Relaxed crystal structures

OsSbP (P21/c), relaxed in HSE06:
{"group": "P2_1/c", "cell": {"a": 6.315, "b": 6.291, "c": 6.312, "beta": 122.21}, "sites": [["Os", "4e", 0.2716, 0.0128, 0.2535], ["Sb", "4e", 0.1687, 0.6267, 0.3197], ["P", "4e", 0.3445, 0.3578, 0.1489]]}

Na6SbP (I41/amd), relaxed in HSE06:
{"group": "I4_1/amd", "origin": 1, "cell": {"a": 7.174, "c": 14.601}, "sites": [["Sb", "4a", 0, 0, 0], ["P", "4b", 0, 0, 0.5], ["Na", "16f", 0.2824, 0.25, 0.125], ["Na", "8e", 0, 0, 0.2267]]}

PtSbP (P213), relaxed in HSE06:
{"group": "P2_13", "cell": {"a": 6.083}, "sites": [["Pt", "4a", 0.9824, 0.9824, 0.9824], ["Sb", "4a", 0.6183, 0.6183, 0.6183], ["P", "4a", 0.3814, 0.3814, 0.3814]]}

Pt3SbP5 (P3), relaxed in HSE06:
{"group": "P3", "cell": {"a": 8.242, "c": 10.115}, "sites": [["Pt", "1a", 0, 0, 0], ["Pt", "3d", 0.4978, -0.0026, 0.0001], ["Pt", "1c", "2/3", "1/3", 0.3093], ["Pt", "3d", 0.1557, 0.3311, 0.3225], ["Pt", "1b", "1/3", "2/3", 0.6717], ["Pt", "3d", 0.8227, 0.6577, 0.6828], ["P", "1b", "1/3", "2/3", 0.0553], ["P", "1b", "1/3", "2/3", 0.2729], ["P", "3d", 0.9039, 0.3103, 0.1933], ["P", "3d", 0.7585, 0.0168, 0.1245], ["P", "1a", 0, 0, 0.3681], ["Sb", "1a", 0, 0, 0.613], ["P", "3d", 0.5829, 0.6666, 0.5446], ["Sb", "3d", 0.4244, 0.3475, 0.4616], ["P", "1c", "2/3", "1/3", 0.7356], ["P", "1c", "2/3", "1/3", 0.9494], ["P", "3d", 0.2393, 0.9758, 0.8764], ["P", "3d", 0.0912, 0.6842, 0.8014]]}
